Relaxed point defects in Ta2O5 (Pmmn)

Each is one defect in a periodic cell, named by the atoms that it adds and removes. Nearby atoms may have rearranged, and its site needn't be the most stable one. Unless it was free, the lattice is the bulk crystal's, which may come from another functional.

O in place of one Ta atom (O81Ta31, charge -4, atomic moments summing to 0.9 μB), loosely relaxed in r2SCAN:
112
Lattice="-7.6726 0 7.752 7.6726 0 7.752 0 13.0036 0" pbc="T T T"
O -0.937 7.802 1.928
O -1.021 11.622 1.923
O 0.974 5.325 1.973
O 0.925 1.257 2.07
Ta 0.952 1.348 3.823
Ta -0.949 7.861 3.821
Ta 2.887 7.862 3.821
Ta -0.964 11.659 3.781
Ta 2.865 11.659 3.781
O -0.996 0.792 3.931
O 2.889 0.794 3.926
O -2.866 3.258 3.892
O 0.971 3.293 3.905
Ta -2.866 5.141 3.937
Ta 0.97 5.149 3.929
O -0.951 5.652 3.884
O 2.893 5.653 3.884
O -2.864 7.358 3.879
O 0.972 7.388 3.887
O -0.961 9.74 3.873
O 2.891 9.741 3.874
O 0.947 12.116 3.883
O -2.891 12.161 3.865
Ta -2.884 1.334 3.95
O -2.898 1.383 5.834
O 4.772 1.38 5.834
O -2.858 5.226 5.832
O 4.805 5.224 5.832
O 0.973 5.276 5.838
O -4.785 7.804 5.793
O -0.942 7.782 5.8
O 2.896 7.781 5.8
O -4.78 11.638 5.764
O -0.991 11.602 5.783
O 2.857 11.604 5.783
O 0.927 1.342 5.872
O -6.702 3.5 7.744
Ta -0.94 7.857 7.701
Ta 2.876 7.852 7.701
Ta -4.727 7.964 7.699
Ta 6.661 7.955 7.699
O -0.889 9.73 7.749
O 2.804 9.726 7.749
O -4.509 9.784 7.736
O 6.413 9.772 7.737
Ta 2.854 11.648 7.661
Ta -0.968 11.653 7.661
Ta -4.862 11.781 7.653
Ta 6.748 11.767 7.652
O -4.71 0.694 7.759
O 6.592 0.68 7.759
O -0.981 0.793 7.759
O 2.865 0.793 7.758
Ta -2.932 1.297 7.829
Ta 0.946 1.335 7.779
Ta 4.822 1.293 7.829
O -6.765 2.182 7.822
O -2.911 3.255 7.769
O 0.965 3.278 7.767
O 4.837 3.251 7.769
Ta -2.882 5.124 7.814
Ta 0.969 5.136 7.804
Ta 4.823 5.12 7.814
Ta -6.698 5.344 7.806
O -0.955 5.636 7.76
O 2.895 5.633 7.761
O -4.747 5.725 7.758
O 6.692 5.719 7.757
O 0.971 7.346 7.76
O -2.843 7.373 7.753
O 4.783 7.362 7.753
O -6.702 7.485 7.757
O -6.73 11.594 7.752
O -2.825 12.134 7.758
O 4.706 12.126 7.757
O 0.941 12.158 7.751
O 0.93 1.346 9.666
O -2.898 1.381 9.728
O 4.769 1.378 9.728
O -2.861 5.226 9.717
O 4.809 5.223 9.717
O 0.972 5.257 9.715
O -4.784 7.804 9.68
O -0.947 7.775 9.679
O 2.901 7.776 9.679
O -4.778 11.627 9.675
O -0.985 11.608 9.67
O 2.853 11.609 9.669
Ta -0.964 11.66 11.545
Ta 2.865 11.66 11.545
O -0.993 0.804 11.599
O 2.886 0.805 11.602
O -2.874 3.258 11.645
O -0.952 5.649 11.635
O 2.894 5.649 11.633
O -2.866 7.359 11.631
O 0.972 7.383 11.615
Ta -0.948 7.861 11.581
Ta 2.887 7.861 11.582
O -0.96 9.741 11.606
O 2.891 9.741 11.607
O 0.947 12.128 11.598
O -2.889 12.161 11.619
Ta -2.887 1.334 11.702
Ta 0.951 1.342 11.75
O 0.969 3.284 11.668
Ta -2.867 5.141 11.689
Ta 0.97 5.147 11.683
O 0.928 1.212 13.499
O -0.935 7.804 13.546
O -1.02 11.633 13.516
O 0.975 5.339 13.574

Ta in place of one O atom (O79Ta33, charge +1), loosely relaxed in r2SCAN:
112
Lattice="-7.6726 0 7.752 7.6726 0 7.752 0 13.0036 0" pbc="T T T"
O 0.959 5.161 1.877
O -0.761 7.733 1.896
O -0.973 11.721 1.888
O 0.959 1.364 1.978
Ta 0.959 5.184 3.746
O -0.989 5.61 3.743
O 2.908 5.609 3.742
Ta -0.982 7.868 3.738
Ta 2.899 7.868 3.738
O -1.012 9.768 3.808
O 2.929 9.767 3.809
Ta -0.953 11.66 3.754
Ta 2.872 11.66 3.754
O 0.959 12.161 3.846
O -0.958 0.861 3.893
O 2.876 0.86 3.892
O -2.917 3.251 3.891
Ta -2.882 5.142 3.941
O -2.903 7.34 3.922
O -2.875 12.173 3.878
Ta -2.875 1.351 3.993
Ta 0.959 1.394 3.991
O 0.959 3.264 4.055
Ta 0.96 7.275 5.58
O -2.824 5.244 5.826
O 4.742 5.245 5.826
O 0.959 5.31 5.801
O -4.806 7.775 5.819
O -0.954 7.841 5.808
O 2.874 7.837 5.808
O -4.801 11.678 5.778
O -0.941 11.664 5.779
O 2.861 11.663 5.779
O 0.96 1.223 5.872
O -2.88 1.314 5.856
O 4.796 1.314 5.856
Ta -4.799 11.663 7.641
Ta -0.963 11.675 7.637
Ta 2.881 11.675 7.637
Ta 6.717 11.662 7.641
O -6.714 3.244 7.714
O 0.959 3.254 7.698
Ta -6.714 5.133 7.708
O -4.788 5.626 7.734
O 6.706 5.627 7.734
O -0.932 5.696 7.743
O 2.85 5.695 7.743
O -6.714 7.311 7.664
Ta -4.827 7.868 7.712
Ta 6.744 7.867 7.713
O -2.879 12.169 7.727
O 4.798 12.169 7.727
O -4.798 0.84 7.76
O -0.963 0.831 7.77
O 2.881 0.83 7.771
O 6.716 0.841 7.759
Ta 0.959 1.334 7.841
O -2.866 3.251 7.761
O 4.785 3.251 7.76
Ta -2.878 5.131 7.814
Ta 4.796 5.131 7.814
O -2.91 7.382 7.781
O 0.959 7.421 7.777
O 4.828 7.382 7.781
O -4.801 9.748 7.753
O 6.717 9.748 7.755
O -0.976 9.755 7.753
O 2.892 9.754 7.752
O -6.713 12.161 7.751
O 0.959 12.153 7.773
Ta -2.884 1.345 7.867
Ta 4.802 1.346 7.867
Ta -6.714 1.351 7.858
Ta 0.959 5.116 7.856
Ta -1.035 7.886 7.857
Ta 2.952 7.886 7.856
O -4.992 7.732 9.647
O -4.779 11.718 9.64
O -2.882 1.313 9.727
O 0.959 1.332 9.717
O 4.8 1.313 9.727
O 0.958 5.146 9.7
O -2.813 5.239 9.686
O 4.732 5.239 9.686
O -1.003 7.796 9.715
O 2.921 7.794 9.715
O -0.985 11.665 9.653
O 2.904 11.662 9.653
Ta -0.964 11.658 11.516
Ta 2.883 11.658 11.516
O -0.959 0.829 11.634
O 2.877 0.829 11.633
O 0.96 3.242 11.65
O -2.835 3.251 11.644
O -0.941 5.652 11.63
O 2.859 5.651 11.629
O 0.959 7.351 11.603
O -0.953 9.745 11.63
O 2.871 9.745 11.631
O -2.879 12.172 11.631
O 0.96 12.154 11.597
Ta 0.959 1.341 11.73
Ta -2.879 1.351 11.745
Ta -2.871 5.141 11.693
Ta 0.96 5.131 11.663
O -2.852 7.341 11.675
Ta -0.957 7.859 11.665
Ta 2.875 7.86 11.665
O 0.959 5.188 13.548
O -0.951 11.679 13.53
O 0.96 1.28 13.598
O -0.948 7.778 13.571

Ta in place of one O atom (O79Ta33, charge +3), loosely relaxed in r2SCAN:
112
Lattice="-7.6726 0 7.752 7.6726 0 7.752 0 13.0036 0" pbc="T T T"
O -0.92 7.873 1.884
O -1.138 11.549 1.919
Ta 0.539 12.704 1.937
O 0.995 5.314 1.991
O -0.859 0.778 3.562
O 1.013 3.309 3.73
Ta -0.947 7.808 3.735
Ta 2.926 7.851 3.739
O 3.011 9.79 3.742
O -2.866 7.323 3.843
Ta -2.867 1.342 3.932
O -2.811 3.225 3.881
O -0.942 5.667 3.875
O 2.915 5.708 3.919
O 0.987 7.357 3.895
O -0.958 9.717 3.939
Ta 2.915 11.632 3.941
O -2.925 12.137 3.919
O 0.911 12.128 3.946
O 2.872 0.917 3.97
Ta 1.028 1.488 4.049
Ta -2.853 5.132 4.005
Ta 0.997 5.224 4.006
Ta -1.059 11.566 3.976
O -2.736 1.234 5.811
O 4.949 1.237 5.85
O -0.96 7.778 5.765
O -4.768 7.934 5.773
O 2.898 7.939 5.76
O -4.865 11.676 5.81
O 2.807 11.671 5.791
O -1.093 11.774 5.845
O 0.735 1.254 5.863
O 0.967 5.119 5.853
O -2.864 5.188 5.856
O 4.811 5.193 5.865
Ta -6.653 1.495 7.611
Ta -0.925 7.842 7.608
Ta 2.895 7.832 7.617
Ta 6.715 7.807 7.602
Ta -4.75 7.859 7.623
O 6.682 9.721 7.647
Ta -4.764 11.632 7.636
Ta 6.594 11.571 7.591
O -4.812 0.911 7.663
O 2.868 0.875 7.654
O -2.845 3.26 7.744
O -4.762 5.711 7.743
O 2.895 5.665 7.746
O 0.985 7.316 7.708
O 4.8 7.325 7.746
O -6.69 7.359 7.696
O -0.904 9.755 7.693
O -6.771 12.109 7.681
O 0.934 12.137 7.74
O 4.734 12.145 7.701
Ta 4.788 1.341 7.828
Ta -2.855 1.388 7.829
Ta 0.95 1.362 7.798
O 0.974 3.239 7.786
O 4.851 3.224 7.787
O -0.937 5.661 7.781
O 6.726 5.669 7.785
O -2.848 7.35 7.755
O -4.689 9.786 7.837
O 2.882 9.761 7.774
Ta -0.961 11.628 7.762
Ta 2.838 11.62 7.764
O -2.924 12.143 7.842
O -0.973 0.837 7.867
Ta 0.98 5.146 7.891
Ta 4.812 5.134 7.883
Ta -6.678 5.234 7.9
Ta -2.845 5.167 7.882
O -6.653 3.303 7.952
O 6.811 0.767 8.077
O -4.83 7.832 9.642
O -0.909 7.834 9.637
O 2.864 7.847 9.642
O 4.68 1.211 9.707
O -2.99 1.313 9.708
O 1.027 1.258 9.695
O -2.896 5.168 9.737
O 0.994 5.172 9.743
O 4.778 5.185 9.736
O -1.012 11.67 9.674
O 2.842 11.78 9.678
O -5.309 11.91 9.678
O -0.964 0.838 11.51
Ta -0.916 7.845 11.488
Ta 2.901 7.828 11.494
O -2.918 12.148 11.528
Ta 0.961 1.358 11.601
O 0.983 3.234 11.636
O -0.93 5.66 11.632
O -2.843 7.345 11.585
O 0.989 7.317 11.64
O -0.892 9.75 11.635
O 2.896 9.762 11.573
Ta -0.951 11.626 11.557
Ta 2.851 11.62 11.569
O 0.941 12.137 11.626
O 2.874 0.876 11.733
Ta -2.839 1.386 11.697
O -2.82 3.259 11.677
O 2.897 5.665 11.671
Ta 0.985 5.141 11.769
Ta -2.834 5.167 11.761
O 0.724 1.24 13.535
O -0.965 7.774 13.507
O -1.093 11.765 13.498
O 0.964 5.106 13.631

Ta in place of one O atom (O79Ta33, charge +5), loosely relaxed in r2SCAN:
112
Lattice="-7.6726 0 7.752 7.6726 0 7.752 0 13.0036 0" pbc="T T T"
O 1.108 1.648 1.929
O 1.108 4.853 1.929
O -0.962 7.878 1.908
O -0.96 11.628 1.908
O -0.979 0.874 3.752
O -0.979 5.628 3.753
O 0.943 7.302 3.801
Ta -0.994 7.863 3.782
Ta 2.844 7.858 3.786
O 2.821 9.753 3.775
Ta -0.994 11.643 3.782
Ta 2.844 11.648 3.786
O 0.943 12.203 3.802
Ta 0.912 1.371 3.919
O -2.943 3.251 3.932
Ta 0.912 5.131 3.918
O -2.904 7.301 3.888
O -1.048 9.753 3.939
O -2.904 12.205 3.888
O 2.876 0.868 4.023
Ta -2.911 1.364 4.026
O 0.843 3.251 4.045
Ta -2.911 5.138 4.026
O 2.875 5.634 4.023
O 0.866 1.271 5.815
O 5.415 1.806 5.782
O 5.414 4.696 5.782
O 0.865 5.231 5.815
O -0.894 7.714 5.79
O -4.805 7.83 5.8
O 2.837 7.855 5.799
O -4.804 11.676 5.8
O 2.839 11.651 5.799
O -0.893 11.791 5.79
O -2.726 1.34 5.873
O -2.727 5.162 5.873
O -4.763 0.908 7.648
O 2.949 0.951 7.574
O -4.763 5.595 7.649
O 2.949 5.551 7.574
Ta 1.002 1.364 7.704
O 0.994 3.251 7.678
Ta 1.002 5.138 7.703
O 4.812 7.25 7.682
O -2.832 7.331 7.738
Ta -4.712 7.87 7.671
Ta -0.904 7.86 7.655
Ta 2.898 7.869 7.667
Ta 6.716 7.865 7.654
O -0.872 9.753 7.672
O 6.637 9.753 7.657
Ta -4.712 11.637 7.671
Ta -0.903 11.646 7.655
Ta 2.899 11.636 7.667
Ta 6.716 11.641 7.654
O -2.831 12.175 7.738
O 4.813 12.256 7.682
Ta -2.816 1.362 7.838
O -2.819 3.251 7.818
O 5.483 3.251 7.806
Ta -2.817 5.14 7.838
O -6.676 7.279 7.772
O 1.012 7.3 7.791
O -4.715 9.753 7.813
O 2.958 9.752 7.83
O -6.676 12.227 7.771
O 1.013 12.205 7.791
O -0.905 0.86 7.86
Ta -6.673 1.241 7.884
Ta 4.848 1.344 7.918
Ta 4.847 5.158 7.917
Ta -6.673 5.261 7.884
O -0.906 5.641 7.86
O 6.742 0.785 7.95
O 6.741 5.717 7.951
O -2.871 1.311 9.748
O 4.651 1.423 9.712
O 1.116 1.474 9.708
O 1.115 5.028 9.708
O 4.65 5.078 9.711
O -2.872 5.19 9.748
O -4.758 7.676 9.665
O 2.916 7.662 9.671
O -0.945 7.859 9.674
O -0.943 11.647 9.675
O -4.758 11.829 9.665
O 2.917 11.844 9.671
O -0.965 0.809 11.512
Ta 0.898 1.362 11.52
O -3.2 3.251 11.529
Ta 0.897 5.14 11.52
O -0.966 5.693 11.513
Ta -1 7.86 11.54
Ta 2.849 7.854 11.541
O 2.796 9.753 11.533
Ta -1 11.646 11.54
Ta 2.849 11.651 11.542
Ta -2.919 1.38 11.647
Ta -2.919 5.122 11.647
O 0.951 7.258 11.622
O 0.952 12.247 11.623
O 0.372 3.251 11.714
O -2.898 7.303 11.71
O -1.038 9.753 11.707
O -2.897 12.202 11.71
O 2.82 0.934 11.819
O 2.819 5.568 11.819
O -0.866 7.701 13.554
O -0.866 11.804 13.554
O 0.6 1.79 13.722
O 0.599 4.712 13.722
Ta -0.778 3.251 13.922

Ta in place of one O atom (O79Ta33, charge +7), loosely relaxed in r2SCAN:
112
Lattice="-7.6726 0 7.752 7.6726 0 7.752 0 13.0036 0" pbc="T T T"
O 1.032 1.694 1.855
O 1.033 4.809 1.854
O -0.864 8.033 1.934
O -0.863 11.471 1.933
O -0.951 0.855 3.684
O -0.951 5.646 3.685
Ta 0.948 1.377 3.846
Ta 0.948 5.125 3.846
O -2.867 7.298 3.832
O 0.984 7.29 3.806
Ta -0.96 7.879 3.819
Ta 2.861 7.863 3.809
O 2.857 9.753 3.783
Ta -0.959 11.625 3.819
Ta 2.861 11.642 3.809
O -2.866 12.207 3.832
O 0.985 12.215 3.806
Ta -2.849 1.374 3.944
Ta -2.849 5.128 3.945
O 2.908 0.956 3.967
O -2.746 3.251 4.011
O 0.945 3.251 4.003
O 2.908 5.546 3.967
O -1.03 9.752 4.042
O 0.834 1.261 5.746
O 0.834 5.24 5.747
O -2.737 1.271 5.827
O -2.736 5.231 5.827
O -0.881 7.708 5.814
O -4.75 7.826 5.802
O 2.893 7.804 5.79
O -4.75 11.68 5.802
O 2.893 11.701 5.79
O -0.88 11.797 5.813
O 5.233 1.667 5.858
O 5.232 4.834 5.859
O -4.793 0.862 7.626
O 2.917 0.965 7.582
Ta 0.975 1.368 7.604
O 0.949 3.251 7.619
Ta 0.975 5.134 7.605
O 2.917 5.537 7.583
O -4.792 5.642 7.627
O 6.16 9.753 7.642
Ta -2.844 1.367 7.721
O -2.892 3.251 7.681
O 5.587 3.251 7.684
Ta -2.844 5.135 7.722
O 4.745 7.25 7.739
Ta -4.705 7.882 7.691
Ta -0.933 7.861 7.696
Ta 2.838 7.872 7.686
Ta 6.603 7.923 7.715
O -0.947 9.753 7.714
Ta -4.705 11.624 7.691
Ta -0.932 11.644 7.695
Ta 2.838 11.633 7.686
Ta 6.603 11.583 7.714
O 4.745 12.255 7.739
O -2.829 7.313 7.78
O 0.983 7.273 7.77
O -6.696 7.398 7.775
O -4.666 9.753 7.832
O 2.789 9.753 7.801
O -6.696 12.108 7.774
O -2.83 12.193 7.78
O 0.983 12.233 7.77
O -0.937 0.891 7.857
Ta -6.729 1.061 7.883
Ta 4.831 1.329 7.912
Ta 4.831 5.173 7.913
Ta -6.729 5.442 7.882
O -0.936 5.611 7.858
O 6.663 0.646 8.099
O 6.663 5.856 8.097
O -2.928 1.474 9.717
O 1.11 1.502 9.655
O 4.585 1.579 9.707
O 4.585 4.923 9.707
O -2.928 5.028 9.717
O 1.11 4.999 9.656
O -4.734 7.655 9.678
O 2.893 7.664 9.675
O -0.881 7.818 9.714
O -0.881 11.687 9.714
O 2.893 11.841 9.674
O -4.734 11.851 9.678
Ta 0.984 1.367 11.421
Ta 0.984 5.134 11.422
Ta -2.853 1.297 11.535
Ta -2.854 5.205 11.536
O 2.844 9.753 11.537
O -0.897 0.841 11.594
O -0.897 5.661 11.595
Ta -0.919 7.86 11.596
Ta 2.9 7.864 11.56
Ta -0.919 11.645 11.596
Ta 2.901 11.641 11.561
O -2.25 3.251 11.739
O -2.844 7.246 11.666
O 1.004 7.223 11.651
O -0.948 9.752 11.709
O -2.843 12.259 11.666
O 1.004 12.282 11.651
O 2.859 0.975 11.8
O 2.858 5.526 11.804
O 0.516 3.25 11.862
Ta -1.203 3.251 13.525
O -0.854 7.736 13.597
O -0.855 11.769 13.596
O 0.313 1.986 14.102
O 0.315 4.518 14.1

Ta in place of one O atom (O79Ta33, charge +2, atomic moments summing to 0.7 μB), loosely relaxed in r2SCAN:
112
Lattice="-7.6726 0 7.752 7.6726 0 7.752 0 13.0036 0" pbc="T T T"
O 0.959 5.228 1.874
O -0.794 7.713 1.895
O -0.962 11.723 1.888
O 0.959 1.41 1.987
Ta 0.959 5.155 3.709
Ta -1.032 7.874 3.728
Ta 2.95 7.876 3.729
Ta -0.957 11.665 3.748
Ta 2.874 11.666 3.747
O -0.976 5.615 3.782
O 2.895 5.615 3.782
O -0.996 9.765 3.791
O 2.913 9.766 3.792
O 0.959 12.191 3.842
O -0.957 0.854 3.899
O 2.876 0.853 3.898
O -2.909 3.24 3.887
Ta -2.884 5.127 3.943
O -2.918 7.322 3.922
O -2.874 12.157 3.884
Ta -2.878 1.344 4.001
Ta 0.959 1.372 4.006
O 0.959 3.286 4.036
Ta 0.96 7.371 5.569
O -2.832 5.235 5.827
O 4.75 5.236 5.827
O 0.959 5.468 5.8
O -4.803 7.76 5.819
O -0.964 7.885 5.808
O 2.884 7.883 5.809
O -0.914 11.641 5.775
O 2.834 11.64 5.775
O -4.822 11.673 5.776
O -2.883 1.299 5.86
O 0.96 1.278 5.869
O 4.799 1.299 5.86
Ta -4.798 11.655 7.634
Ta -0.969 11.665 7.632
Ta 2.886 11.665 7.632
Ta 6.715 11.655 7.634
O -6.714 3.247 7.726
O 0.959 3.255 7.677
Ta -6.714 5.115 7.673
O -4.794 5.611 7.729
O 6.711 5.611 7.728
O -0.929 5.69 7.737
O 2.847 5.689 7.737
O -6.714 7.315 7.674
O 0.959 7.46 7.73
Ta -4.831 7.864 7.712
Ta 6.748 7.863 7.712
O -2.88 12.156 7.72
O 4.798 12.156 7.72
O -4.799 0.833 7.765
O -0.964 0.824 7.768
O 2.881 0.824 7.769
O 6.717 0.834 7.765
O -2.865 3.243 7.768
O 4.783 3.243 7.768
Ta -2.881 5.122 7.815
Ta 4.799 5.123 7.815
O -2.913 7.371 7.778
O 4.831 7.371 7.778
O -4.809 9.742 7.756
O 6.725 9.742 7.757
O -0.999 9.753 7.779
O 2.914 9.753 7.779
O -6.713 12.174 7.754
O 0.959 12.172 7.771
Ta -6.714 1.334 7.877
Ta -2.884 1.34 7.876
Ta 0.959 1.308 7.865
Ta 4.802 1.34 7.876
Ta 0.959 5.091 7.863
Ta -1.05 7.881 7.866
Ta 2.967 7.882 7.866
O -4.959 7.713 9.647
O -4.79 11.722 9.64
O -2.88 1.287 9.732
O 4.798 1.287 9.732
O 0.959 1.382 9.721
O -2.831 5.24 9.689
O 0.959 5.218 9.686
O 4.749 5.24 9.689
O -0.989 7.773 9.717
O 2.908 7.772 9.717
O -0.968 11.675 9.653
O 2.888 11.674 9.653
Ta -0.966 11.652 11.51
Ta 2.884 11.652 11.509
O -0.958 0.822 11.639
O 2.876 0.821 11.639
O -2.845 3.24 11.639
O 0.959 3.238 11.638
O -0.94 5.63 11.622
O 2.858 5.629 11.622
O 0.959 7.347 11.61
O -0.956 9.738 11.624
O 2.873 9.738 11.625
O -2.88 12.157 11.636
O 0.959 12.166 11.596
Ta -2.87 5.127 11.695
Ta 0.959 5.108 11.652
O -2.836 7.323 11.673
Ta -0.942 7.856 11.671
Ta 2.86 7.857 11.671
Ta -2.876 1.344 11.753
Ta 0.959 1.32 11.751
O 0.959 5.231 13.536
O -0.931 11.673 13.528
O 0.96 1.33 13.607
O -0.95 7.762 13.571

Ta in place of one O atom (O79Ta33, charge +4, atomic moments summing to 0.8 μB), loosely relaxed in r2SCAN:
112
Lattice="-7.6726 0 7.752 7.6726 0 7.752 0 13.0036 0" pbc="T T T"
O 1.125 1.66 1.939
O 1.123 4.841 1.939
O -0.942 7.91 1.911
O -0.938 11.595 1.911
O -0.975 0.867 3.761
O -0.976 5.636 3.761
O 0.946 7.298 3.799
Ta -0.993 7.864 3.78
Ta 2.842 7.856 3.785
O 2.812 9.753 3.784
Ta -0.992 11.641 3.781
Ta 2.843 11.65 3.786
O 0.948 12.208 3.8
Ta 0.911 1.373 3.928
O -2.962 3.251 3.924
Ta 0.91 5.129 3.927
O -2.898 7.309 3.882
O -2.896 12.196 3.882
O 2.882 0.87 4.021
Ta -2.911 1.363 4.022
O 0.783 3.251 4.046
Ta -2.912 5.139 4.022
O 2.88 5.632 4.023
O -1.052 9.753 3.958
O 0.899 1.281 5.822
O 5.422 1.783 5.79
O 5.42 4.719 5.79
O 0.896 5.221 5.822
O -0.879 7.717 5.789
O -4.788 7.835 5.791
O 2.834 7.85 5.795
O -4.784 11.67 5.791
O 2.837 11.655 5.795
O -0.877 11.788 5.789
O -2.725 1.341 5.872
O -2.727 5.161 5.872
O 2.953 0.952 7.59
O 2.951 5.55 7.59
Ta 6.718 7.866 7.65
O -4.774 0.896 7.666
Ta 0.988 1.363 7.726
O 0.958 3.251 7.675
Ta 0.987 5.139 7.726
O -4.775 5.605 7.666
O -2.843 7.332 7.738
O 4.81 7.266 7.669
Ta -4.745 7.861 7.667
Ta -0.92 7.854 7.655
Ta 2.898 7.865 7.665
O -0.905 9.753 7.669
O 6.61 9.752 7.659
Ta -4.744 11.645 7.668
Ta 2.9 11.641 7.666
Ta 6.719 11.639 7.65
Ta -0.918 11.651 7.655
O -2.841 12.174 7.739
O 4.812 12.239 7.67
Ta -2.853 1.359 7.847
O -2.89 3.251 7.816
O 5.416 3.251 7.816
Ta -2.855 5.142 7.848
O -6.682 7.281 7.751
O 1.007 7.295 7.795
O -4.775 9.752 7.806
O 2.943 9.753 7.819
O -6.681 12.224 7.751
O 1.009 12.211 7.795
O -0.914 0.865 7.854
Ta -6.717 1.291 7.883
Ta 4.853 1.358 7.903
Ta 4.852 5.144 7.903
Ta -6.718 5.211 7.883
O -0.915 5.637 7.855
O 6.736 0.735 7.973
O 6.735 5.767 7.973
O 4.682 1.401 9.711
O 1.131 1.509 9.718
O 1.128 4.993 9.718
O 4.679 5.101 9.711
O -4.749 7.69 9.666
O 2.921 7.671 9.667
O -0.93 7.861 9.671
O -0.927 11.645 9.671
O -4.747 11.814 9.666
O 2.923 11.834 9.667
O -2.849 1.322 9.757
O -2.852 5.18 9.758
O -0.96 0.798 11.512
Ta 0.894 1.357 11.543
O -3.206 3.251 11.546
Ta 0.893 5.144 11.542
O -0.962 5.704 11.513
Ta -1.005 7.86 11.538
Ta 2.85 7.853 11.539
O 2.781 9.752 11.531
Ta -1.003 11.646 11.539
Ta 2.851 11.653 11.54
O 0.953 7.257 11.618
O 0.955 12.249 11.619
Ta -2.913 1.384 11.67
O 0.31 3.251 11.733
Ta -2.914 5.118 11.671
O -2.897 7.304 11.71
O -1.061 9.753 11.688
O -2.895 12.202 11.709
O 2.832 0.916 11.797
O 2.83 5.585 11.797
O -0.855 7.725 13.543
O -0.853 11.78 13.543
O 0.729 1.757 13.668
O 0.727 4.746 13.668
Ta -0.666 3.251 13.887

Ta in place of one O atom (O79Ta33, charge +6, atomic moments summing to 0.8 μB), loosely relaxed in r2SCAN:
112
Lattice="-7.6726 0 7.752 7.6726 0 7.752 0 13.0036 0" pbc="T T T"
O 1.031 1.694 1.849
O 1.03 4.809 1.849
O -0.86 8.037 1.931
O -0.857 11.468 1.931
O -0.944 0.851 3.687
O -0.946 5.648 3.689
Ta 0.965 1.375 3.842
Ta 0.964 5.127 3.842
O -2.863 7.303 3.833
O 0.987 7.299 3.804
Ta -0.956 7.877 3.817
Ta 2.87 7.859 3.81
O 2.867 9.752 3.78
Ta -0.955 11.628 3.817
Ta 2.871 11.646 3.809
O -2.861 12.202 3.832
O 0.99 12.206 3.803
Ta -2.843 1.371 3.944
Ta -2.845 5.129 3.943
O 2.909 0.933 3.956
O -2.744 3.251 4.004
O 0.97 3.251 4
O 2.908 5.568 3.957
O -1.032 9.752 4.038
O 0.841 1.264 5.747
O 0.84 5.238 5.747
O -2.737 1.275 5.831
O -2.74 5.228 5.831
O -0.877 7.713 5.81
O -4.743 7.84 5.802
O 2.89 7.817 5.79
O -4.739 11.665 5.801
O 2.894 11.688 5.79
O -0.874 11.793 5.809
O 5.125 1.658 5.858
O 5.124 4.844 5.859
O -4.785 0.849 7.625
O 2.908 0.942 7.597
Ta 0.978 1.366 7.608
O 0.952 3.251 7.629
Ta 0.977 5.137 7.609
O 2.907 5.561 7.598
O -4.786 5.655 7.627
O 6.161 9.753 7.643
Ta -2.844 1.366 7.737
O -2.887 3.251 7.686
O 5.522 3.251 7.713
Ta -2.843 5.136 7.735
O 4.746 7.262 7.734
Ta -4.706 7.881 7.693
Ta -0.933 7.863 7.694
Ta 2.838 7.871 7.688
Ta 6.603 7.922 7.713
O -0.952 9.754 7.703
Ta -4.706 11.625 7.692
Ta -0.932 11.646 7.694
Ta 2.839 11.634 7.687
Ta 6.604 11.584 7.713
O 4.748 12.244 7.734
O -2.827 7.321 7.777
O 0.981 7.282 7.768
O -6.695 7.405 7.769
O -4.678 9.753 7.835
O 2.789 9.752 7.806
O -6.693 12.101 7.768
O -2.826 12.186 7.777
O 0.983 12.223 7.768
O -0.933 0.883 7.86
Ta -6.725 1.058 7.871
Ta 4.832 1.329 7.904
Ta 4.831 5.173 7.903
Ta -6.725 5.445 7.87
O -0.935 5.618 7.861
O 6.664 0.644 8.086
O 6.663 5.858 8.085
O -2.94 1.467 9.72
O 1.109 1.479 9.661
O 4.576 1.558 9.712
O 4.573 4.944 9.712
O -2.941 5.036 9.72
O 1.108 5.022 9.661
O -4.73 7.665 9.676
O 2.897 7.673 9.675
O -0.878 7.835 9.708
O -0.875 11.671 9.708
O -4.726 11.841 9.676
O 2.9 11.832 9.675
Ta 0.985 1.37 11.432
Ta 0.984 5.131 11.433
O 2.841 9.752 11.535
O -0.892 0.82 11.586
Ta -2.836 1.313 11.559
Ta -2.838 5.188 11.558
O -0.894 5.681 11.586
Ta -0.921 7.861 11.593
Ta 2.899 7.862 11.563
Ta -0.92 11.643 11.593
Ta 2.901 11.642 11.562
O -2.296 3.251 11.728
O 1.005 7.238 11.654
O -2.839 7.257 11.668
O -0.956 9.752 11.705
O -2.837 12.248 11.668
O 1.008 12.266 11.654
O 2.86 0.961 11.808
O 0.56 3.25 11.826
O 2.857 5.54 11.81
Ta -1.224 3.251 13.571
O -0.85 7.748 13.595
O -0.848 11.758 13.595
O 0.349 1.97 14.087
O 0.349 4.533 14.087
